Relaxed surfaces of Hf17Ge18 (P21)

Miller indices refer to the conventional cell with roughly a = 10.5 Å, b = 5.3 Å, c = 23.9 Å, beta = 101.8°. A slab's termination, or an adsorbate's site, needn't be the most stable one. Unless it was free, the lattice is the bulk crystal's, which may come from another functional.

A (001) slab (36 Ge and 34 Hf atoms), relaxed in r2SCAN with the first 56 atoms held:
70
Lattice="5.3158 0 0 0 10.4488 0 0 0 36.6554" pbc="T T F"
Ge 4.586 4.092 6.192
Ge 3.334 9.305 6.195
Hf 3.278 1.511 6.594
Ge 0.708 2.094 6.572
Ge 1.815 7.322 6.832
Hf 1.967 4.556 6.991
Hf 0.646 9.828 7.033
Ge 3.493 6.459 8.66
Ge 4.507 1.222 8.896
Hf 4.582 3.945 8.976
Hf 3.31 9.162 9.005
Hf 1.909 1.859 9.517
Hf 0.676 7.085 9.558
Ge 1.797 4.597 9.659
Ge 0.777 9.793 9.668
Ge 3.444 3.566 11.443
Ge 4.428 8.777 11.475
Hf 4.545 1.057 11.582
Hf 3.319 6.278 11.559
Hf 1.887 9.392 12.137
Ge 1.77 1.671 12.243
Hf 0.661 4.171 12.159
Ge 0.786 6.883 12.275
Ge 3.435 0.656 14.05
Ge 4.454 5.852 14.059
Hf 3.334 3.364 14.161
Hf 4.567 8.59 14.201
Hf 0.655 1.263 14.71
Hf 1.914 6.473 14.763
Ge 1.79 9.214 14.863
Ge 0.835 3.966 15.017
Hf 3.357 0.522 16.748
Ge 4.25 3.081 16.704
Ge 3.441 8.245 16.686
Hf 4.628 5.774 16.788
Hf 0.677 8.896 17.34
Ge 0.857 1.311 17.427
Ge 1.872 6.243 17.468
Ge 4.507 0.207 19.212
Ge 3.546 5.437 19.284
Hf 4.657 2.926 19.391
Hf 3.385 8.153 19.403
Hf 1.965 0.84 19.898
Ge 1.905 3.551 19.917
Hf 0.744 6.059 19.972
Ge 0.852 8.774 20.047
Hf 4.636 0.078 21.949
Ge 3.49 2.578 21.857
Ge 4.523 7.798 21.874
Hf 3.403 5.294 22.001
Hf 0.734 3.167 22.521
Hf 1.976 8.387 22.527
Ge 1.859 0.666 22.638
Ge 0.87 5.879 22.679
Ge 3.528 10.127 24.439
Ge 4.517 4.891 24.479
Hf 3.387 2.381 24.629
Hf 4.656 7.613 24.627
Hf 0.748 0.244 25.162
Ge 0.79 2.967 25.219
Hf 1.982 5.47 25.185
Ge 1.946 8.195 25.228
Hf 4.644 4.693 27.132
Hf 3.411 9.918 27.11
Ge 4.565 1.958 27.429
Ge 3.487 7.186 27.448
Hf 1.988 2.598 27.545
Hf 0.749 7.824 27.548
Ge 0.884 0.029 28.022
Ge 1.854 5.251 28.038

A (001) slab with H added as an adsorbate (36 Ge, 1 H and 34 Hf atoms), relaxed in r2SCAN with the first 57 atoms held:
71
Lattice="5.3158 0 0 0 10.4488 0 0 0 36.6554" pbc="T T F"
Ge 0.874 0.026 6.14
Ge 1.851 5.249 6.123
Hf 1.984 2.595 6.618
Hf 0.741 7.821 6.616
Ge 4.56 1.956 6.738
Ge 3.479 7.184 6.719
Hf 4.642 4.691 7.028
Hf 3.4 9.916 7.052
Ge 0.795 2.966 8.942
Ge 1.926 8.194 8.935
Hf 0.746 0.247 8.999
Hf 1.979 5.472 8.975
Hf 3.392 2.39 9.559
Hf 4.634 7.619 9.565
Ge 4.517 4.891 9.676
Ge 3.528 10.127 9.717
Ge 1.859 0.666 11.517
Ge 0.87 5.879 11.476
Hf 0.734 3.167 11.634
Hf 1.976 8.387 11.628
Hf 4.636 0.078 12.206
Hf 3.403 5.294 12.155
Ge 3.49 2.578 12.299
Ge 4.523 7.798 12.281
Ge 0.852 8.774 14.109
Ge 1.905 3.551 14.238
Hf 0.744 6.059 14.183
Hf 1.965 0.84 14.258
Hf 4.657 2.926 14.764
Hf 3.385 8.153 14.753
Ge 4.507 0.207 14.943
Ge 3.546 5.437 14.872
Ge 0.857 1.311 16.729
Ge 1.872 6.243 16.687
Hf 0.677 8.896 16.815
Hf 3.357 0.522 17.407
Hf 4.628 5.774 17.368
Ge 4.25 3.081 17.451
Ge 3.441 8.245 17.47
Ge 0.835 3.966 19.139
Ge 1.79 9.214 19.293
Hf 0.655 1.263 19.445
Hf 1.914 6.473 19.392
Hf 3.334 3.364 19.995
Hf 4.567 8.59 19.954
Ge 3.435 0.656 20.106
Ge 4.454 5.852 20.096
Ge 1.77 1.671 21.912
Ge 0.786 6.883 21.88
Hf 0.661 4.171 21.996
Hf 1.887 9.392 22.019
Hf 4.545 1.057 22.574
Hf 3.319 6.278 22.596
Ge 3.444 3.566 22.712
Ge 4.428 8.777 22.68
Ge 1.797 4.597 24.496
Ge 0.777 9.793 24.487
Hf 1.899 1.847 24.662
Hf 0.628 7.089 24.69
Hf 4.587 3.897 25.197
Hf 3.306 9.081 25.201
Ge 4.479 1.158 25.266
Ge 3.4 6.351 25.465
H 4.874 8.208 26.17
Hf 0.592 9.74 27.113
Hf 1.942 4.504 27.177
Ge 1.886 7.273 27.429
Hf 3.261 1.469 27.574
Ge 0.682 2.041 27.55
Ge 4.564 4.033 27.986
Ge 3.252 9.293 28.058

A (001) slab with H added as an adsorbate (36 Ge, 1 H and 34 Hf atoms), relaxed in r2SCAN with the first 57 atoms held:
71
Lattice="5.3158 0 0 0 10.4488 0 0 0 36.6554" pbc="T T F"
Ge 0.874 0.026 6.14
Ge 1.851 5.249 6.123
Hf 1.984 2.595 6.618
Hf 0.741 7.821 6.616
Ge 4.56 1.956 6.738
Ge 3.479 7.184 6.719
Hf 4.642 4.691 7.028
Hf 3.4 9.916 7.052
Ge 0.795 2.966 8.942
Ge 1.926 8.194 8.935
Hf 0.746 0.247 8.999
Hf 1.979 5.472 8.975
Hf 3.392 2.39 9.559
Hf 4.634 7.619 9.565
Ge 4.517 4.891 9.676
Ge 3.528 10.127 9.717
Ge 1.859 0.666 11.517
Ge 0.87 5.879 11.476
Hf 0.734 3.167 11.634
Hf 1.976 8.387 11.628
Hf 4.636 0.078 12.206
Hf 3.403 5.294 12.155
Ge 3.49 2.578 12.299
Ge 4.523 7.798 12.281
Ge 0.852 8.774 14.109
Ge 1.905 3.551 14.238
Hf 0.744 6.059 14.183
Hf 1.965 0.84 14.258
Hf 4.657 2.926 14.764
Hf 3.385 8.153 14.753
Ge 4.507 0.207 14.943
Ge 3.546 5.437 14.872
Ge 0.857 1.311 16.729
Ge 1.872 6.243 16.687
Hf 0.677 8.896 16.815
Hf 3.357 0.522 17.407
Hf 4.628 5.774 17.368
Ge 4.25 3.081 17.451
Ge 3.441 8.245 17.47
Ge 0.835 3.966 19.139
Ge 1.79 9.214 19.293
Hf 0.655 1.263 19.445
Hf 1.914 6.473 19.392
Hf 3.334 3.364 19.995
Hf 4.567 8.59 19.954
Ge 3.435 0.656 20.106
Ge 4.454 5.852 20.096
Ge 1.77 1.671 21.912
Ge 0.786 6.883 21.88
Hf 0.661 4.171 21.996
Hf 1.887 9.392 22.019
Hf 4.545 1.057 22.574
Hf 3.319 6.278 22.596
Ge 3.444 3.566 22.712
Ge 4.428 8.777 22.68
Ge 1.797 4.597 24.496
Ge 0.777 9.793 24.487
Hf 0.691 7.089 24.63
Hf 1.901 1.863 24.653
Hf 4.578 3.937 25.162
Hf 3.313 9.147 25.156
Ge 4.465 1.209 25.257
Ge 3.507 6.449 25.487
Hf 0.624 9.761 27.121
Hf 2.055 4.507 27.2
Ge 0.525 2.054 27.324
Ge 1.856 7.312 27.319
Hf 3.172 1.574 27.565
Ge 4.7 4.229 27.921
Ge 3.316 9.347 27.978
H 2.36 3.078 28.522

A (001) slab with H added as an adsorbate (36 Ge, 1 H and 34 Hf atoms), relaxed in r2SCAN with the first 56 atoms held:
71
Lattice="5.3158 0 0 0 10.4488 0 0 0 36.6554" pbc="T T F"
Ge 4.586 4.092 6.192
Ge 3.334 9.305 6.195
Hf 3.278 1.511 6.594
Ge 0.708 2.094 6.572
Ge 1.815 7.322 6.832
Hf 1.967 4.556 6.991
Hf 0.646 9.828 7.033
Ge 3.493 6.459 8.66
Ge 4.507 1.222 8.896
Hf 4.582 3.945 8.976
Hf 3.31 9.162 9.005
Hf 1.909 1.859 9.517
Hf 0.676 7.085 9.558
Ge 1.797 4.597 9.659
Ge 0.777 9.793 9.668
Ge 3.444 3.566 11.443
Ge 4.428 8.777 11.475
Hf 4.545 1.057 11.582
Hf 3.319 6.278 11.559
Hf 1.887 9.392 12.137
Ge 1.77 1.671 12.243
Hf 0.661 4.171 12.159
Ge 0.786 6.883 12.275
Ge 3.435 0.656 14.05
Ge 4.454 5.852 14.059
Hf 3.334 3.364 14.161
Hf 4.567 8.59 14.201
Hf 0.655 1.263 14.71
Hf 1.914 6.473 14.763
Ge 1.79 9.214 14.863
Ge 0.835 3.966 15.017
Hf 3.357 0.522 16.748
Ge 4.25 3.081 16.704
Ge 3.441 8.245 16.686
Hf 4.628 5.774 16.788
Hf 0.677 8.896 17.34
Ge 0.857 1.311 17.427
Ge 1.872 6.243 17.468
Ge 4.507 0.207 19.212
Ge 3.546 5.437 19.284
Hf 4.657 2.926 19.391
Hf 3.385 8.153 19.403
Hf 1.965 0.84 19.898
Ge 1.905 3.551 19.917
Hf 0.744 6.059 19.972
Ge 0.852 8.774 20.047
Hf 4.636 0.078 21.949
Ge 3.49 2.578 21.857
Ge 4.523 7.798 21.874
Hf 3.403 5.294 22.001
Hf 0.734 3.167 22.521
Hf 1.976 8.387 22.527
Ge 1.859 0.666 22.638
Ge 0.87 5.879 22.679
Ge 3.528 10.127 24.439
Ge 4.517 4.891 24.479
Hf 3.372 2.388 24.618
Hf 4.662 7.612 24.618
Hf 0.746 0.25 25.158
Ge 0.79 2.977 25.216
Hf 1.986 5.476 25.182
Ge 1.947 8.201 25.211
Hf 3.388 9.909 27.097
Hf 4.704 4.666 27.188
Ge 4.505 1.896 27.305
Ge 3.593 7.223 27.412
Hf 1.952 2.636 27.549
Hf 0.834 7.848 27.561
Ge 0.875 0.062 28.044
Ge 2.019 5.381 28.065
H 0.615 3.777 28.446

A (001) slab with H added as an adsorbate (36 Ge, 1 H and 34 Hf atoms), relaxed in r2SCAN with the first 57 atoms held:
71
Lattice="5.3158 0 0 0 10.4488 0 0 0 36.6554" pbc="T T F"
Ge 0.874 0.026 6.14
Ge 1.851 5.249 6.123
Hf 1.984 2.595 6.618
Hf 0.741 7.821 6.616
Ge 4.56 1.956 6.738
Ge 3.479 7.184 6.719
Hf 4.642 4.691 7.028
Hf 3.4 9.916 7.052
Ge 0.795 2.966 8.942
Ge 1.926 8.194 8.935
Hf 0.746 0.247 8.999
Hf 1.979 5.472 8.975
Hf 3.392 2.39 9.559
Hf 4.634 7.619 9.565
Ge 4.517 4.891 9.676
Ge 3.528 10.127 9.717
Ge 1.859 0.666 11.517
Ge 0.87 5.879 11.476
Hf 0.734 3.167 11.634
Hf 1.976 8.387 11.628
Hf 4.636 0.078 12.206
Hf 3.403 5.294 12.155
Ge 3.49 2.578 12.299
Ge 4.523 7.798 12.281
Ge 0.852 8.774 14.109
Ge 1.905 3.551 14.238
Hf 0.744 6.059 14.183
Hf 1.965 0.84 14.258
Hf 4.657 2.926 14.764
Hf 3.385 8.153 14.753
Ge 4.507 0.207 14.943
Ge 3.546 5.437 14.872
Ge 0.857 1.311 16.729
Ge 1.872 6.243 16.687
Hf 0.677 8.896 16.815
Hf 3.357 0.522 17.407
Hf 4.628 5.774 17.368
Ge 4.25 3.081 17.451
Ge 3.441 8.245 17.47
Ge 0.835 3.966 19.139
Ge 1.79 9.214 19.293
Hf 0.655 1.263 19.445
Hf 1.914 6.473 19.392
Hf 3.334 3.364 19.995
Hf 4.567 8.59 19.954
Ge 3.435 0.656 20.106
Ge 4.454 5.852 20.096
Ge 1.77 1.671 21.912
Ge 0.786 6.883 21.88
Hf 0.661 4.171 21.996
Hf 1.887 9.392 22.019
Hf 4.545 1.057 22.574
Hf 3.319 6.278 22.596
Ge 3.444 3.566 22.712
Ge 4.428 8.777 22.68
Ge 1.797 4.597 24.496
Ge 0.777 9.793 24.487
Hf 1.917 1.854 24.643
Hf 0.698 7.09 24.621
Hf 4.56 3.969 25.226
Hf 3.316 9.175 25.151
Ge 4.501 1.234 25.254
Ge 3.5 6.483 25.475
Hf 0.646 9.861 27.12
Hf 1.95 4.634 27.206
Ge 1.834 7.407 27.305
Ge 0.696 2.13 27.364
Hf 3.277 1.599 27.578
Ge 3.333 9.38 27.965
Ge 4.539 4.205 28.053
H 3.243 5.487 28.363

A (001) slab with N added as an adsorbate (36 Ge, 34 Hf and 1 N atoms), relaxed in r2SCAN with the first 57 atoms held:
71
Lattice="5.3158 0 0 0 10.4488 0 0 0 36.6554" pbc="T T F"
Ge 0.874 0.026 6.14
Ge 1.851 5.249 6.123
Hf 1.984 2.595 6.618
Hf 0.741 7.821 6.616
Ge 4.56 1.956 6.738
Ge 3.479 7.184 6.719
Hf 4.642 4.691 7.028
Hf 3.4 9.916 7.052
Ge 0.795 2.966 8.942
Ge 1.926 8.194 8.935
Hf 0.746 0.247 8.999
Hf 1.979 5.472 8.975
Hf 3.392 2.39 9.559
Hf 4.634 7.619 9.565
Ge 4.517 4.891 9.676
Ge 3.528 10.127 9.717
Ge 1.859 0.666 11.517
Ge 0.87 5.879 11.476
Hf 0.734 3.167 11.634
Hf 1.976 8.387 11.628
Hf 4.636 0.078 12.206
Hf 3.403 5.294 12.155
Ge 3.49 2.578 12.299
Ge 4.523 7.798 12.281
Ge 0.852 8.774 14.109
Ge 1.905 3.551 14.238
Hf 0.744 6.059 14.183
Hf 1.965 0.84 14.258
Hf 4.657 2.926 14.764
Hf 3.385 8.153 14.753
Ge 4.507 0.207 14.943
Ge 3.546 5.437 14.872
Ge 0.857 1.311 16.729
Ge 1.872 6.243 16.687
Hf 0.677 8.896 16.815
Hf 3.357 0.522 17.407
Hf 4.628 5.774 17.368
Ge 4.25 3.081 17.451
Ge 3.441 8.245 17.47
Ge 0.835 3.966 19.139
Ge 1.79 9.214 19.293
Hf 0.655 1.263 19.445
Hf 1.914 6.473 19.392
Hf 3.334 3.364 19.995
Hf 4.567 8.59 19.954
Ge 3.435 0.656 20.106
Ge 4.454 5.852 20.096
Ge 1.77 1.671 21.912
Ge 0.786 6.883 21.88
Hf 0.661 4.171 21.996
Hf 1.887 9.392 22.019
Hf 4.545 1.057 22.574
Hf 3.319 6.278 22.596
Ge 3.444 3.566 22.712
Ge 4.428 8.777 22.68
Ge 1.797 4.597 24.496
Ge 0.777 9.793 24.487
Hf 0.719 7.093 24.614
Hf 1.917 1.853 24.661
Hf 3.319 9.161 25.128
Hf 4.571 3.936 25.187
Ge 4.491 1.212 25.251
Ge 3.54 6.486 25.487
Hf 1.979 4.586 27.153
Ge 0.635 2.216 27.327
Ge 1.872 7.303 27.291
Hf 0.812 9.878 27.252
Hf 3.261 1.461 27.642
Ge 4.579 4.197 27.991
Ge 3.568 9.041 28.124
N 2.258 10.431 28.564

A (001) slab with N added as an adsorbate (36 Ge, 34 Hf and 1 N atoms), relaxed in r2SCAN with the first 56 atoms held:
71
Lattice="5.3158 0 0 0 10.4488 0 0 0 36.6554" pbc="T T F"
Ge 4.586 4.092 6.192
Ge 3.334 9.305 6.195
Hf 3.278 1.511 6.594
Ge 0.708 2.094 6.572
Ge 1.815 7.322 6.832
Hf 1.967 4.556 6.991
Hf 0.646 9.828 7.033
Ge 3.493 6.459 8.66
Ge 4.507 1.222 8.896
Hf 4.582 3.945 8.976
Hf 3.31 9.162 9.005
Hf 1.909 1.859 9.517
Hf 0.676 7.085 9.558
Ge 1.797 4.597 9.659
Ge 0.777 9.793 9.668
Ge 3.444 3.566 11.443
Ge 4.428 8.777 11.475
Hf 4.545 1.057 11.582
Hf 3.319 6.278 11.559
Hf 1.887 9.392 12.137
Ge 1.77 1.671 12.243
Hf 0.661 4.171 12.159
Ge 0.786 6.883 12.275
Ge 3.435 0.656 14.05
Ge 4.454 5.852 14.059
Hf 3.334 3.364 14.161
Hf 4.567 8.59 14.201
Hf 0.655 1.263 14.71
Hf 1.914 6.473 14.763
Ge 1.79 9.214 14.863
Ge 0.835 3.966 15.017
Hf 3.357 0.522 16.748
Ge 4.25 3.081 16.704
Ge 3.441 8.245 16.686
Hf 4.628 5.774 16.788
Hf 0.677 8.896 17.34
Ge 0.857 1.311 17.427
Ge 1.872 6.243 17.468
Ge 4.507 0.207 19.212
Ge 3.546 5.437 19.284
Hf 4.657 2.926 19.391
Hf 3.385 8.153 19.403
Hf 1.965 0.84 19.898
Ge 1.905 3.551 19.917
Hf 0.744 6.059 19.972
Ge 0.852 8.774 20.047
Hf 4.636 0.078 21.949
Ge 3.49 2.578 21.857
Ge 4.523 7.798 21.874
Hf 3.403 5.294 22.001
Hf 0.734 3.167 22.521
Hf 1.976 8.387 22.527
Ge 1.859 0.666 22.638
Ge 0.87 5.879 22.679
Ge 3.528 10.127 24.439
Ge 4.517 4.891 24.479
Hf 3.378 2.383 24.621
Hf 4.661 7.618 24.616
Hf 0.755 0.249 25.154
Ge 0.785 2.965 25.216
Hf 1.968 5.471 25.179
Ge 1.926 8.201 25.232
Hf 4.636 4.704 27.116
Hf 3.544 9.882 27.217
Ge 4.574 2.009 27.341
Ge 3.411 7.104 27.265
Hf 2.004 2.647 27.557
Hf 0.715 7.887 27.637
Ge 1.813 5.248 28.083
Ge 1.103 0.174 28.182
N 5.022 9.39 28.566

A (001) slab (36 Ge and 34 Hf atoms), relaxed in r2SCAN with the first 57 atoms held:
70
Lattice="5.3158 0 0 0 10.4488 0 0 0 36.6554" pbc="T T F"
Ge 0.874 0.026 6.14
Ge 1.851 5.249 6.123
Hf 1.984 2.595 6.618
Hf 0.741 7.821 6.616
Ge 4.56 1.956 6.738
Ge 3.479 7.184 6.719
Hf 4.642 4.691 7.028
Hf 3.4 9.916 7.052
Ge 0.795 2.966 8.942
Ge 1.926 8.194 8.935
Hf 0.746 0.247 8.999
Hf 1.979 5.472 8.975
Hf 3.392 2.39 9.559
Hf 4.634 7.619 9.565
Ge 4.517 4.891 9.676
Ge 3.528 10.127 9.717
Ge 1.859 0.666 11.517
Ge 0.87 5.879 11.476
Hf 0.734 3.167 11.634
Hf 1.976 8.387 11.628
Hf 4.636 0.078 12.206
Hf 3.403 5.294 12.155
Ge 3.49 2.578 12.299
Ge 4.523 7.798 12.281
Ge 0.852 8.774 14.109
Ge 1.905 3.551 14.238
Hf 0.744 6.059 14.183
Hf 1.965 0.84 14.258
Hf 4.657 2.926 14.764
Hf 3.385 8.153 14.753
Ge 4.507 0.207 14.943
Ge 3.546 5.437 14.872
Ge 0.857 1.311 16.729
Ge 1.872 6.243 16.687
Hf 0.677 8.896 16.815
Hf 3.357 0.522 17.407
Hf 4.628 5.774 17.368
Ge 4.25 3.081 17.451
Ge 3.441 8.245 17.47
Ge 0.835 3.966 19.139
Ge 1.79 9.214 19.293
Hf 0.655 1.263 19.445
Hf 1.914 6.473 19.392
Hf 3.334 3.364 19.995
Hf 4.567 8.59 19.954
Ge 3.435 0.656 20.106
Ge 4.454 5.852 20.096
Ge 1.77 1.671 21.912
Ge 0.786 6.883 21.88
Hf 0.661 4.171 21.996
Hf 1.887 9.392 22.019
Hf 4.545 1.057 22.574
Hf 3.319 6.278 22.596
Ge 3.444 3.566 22.712
Ge 4.428 8.777 22.68
Ge 1.797 4.597 24.496
Ge 0.777 9.793 24.487
Hf 0.701 7.088 24.631
Hf 1.914 1.855 24.657
Hf 4.582 3.946 25.179
Hf 3.317 9.165 25.152
Ge 4.514 1.224 25.262
Ge 3.508 6.464 25.502
Hf 0.662 9.825 27.125
Hf 1.976 4.552 27.165
Ge 1.833 7.315 27.346
Hf 3.288 1.507 27.572
Ge 0.719 2.091 27.604
Ge 4.592 4.09 27.963
Ge 3.347 9.302 27.964
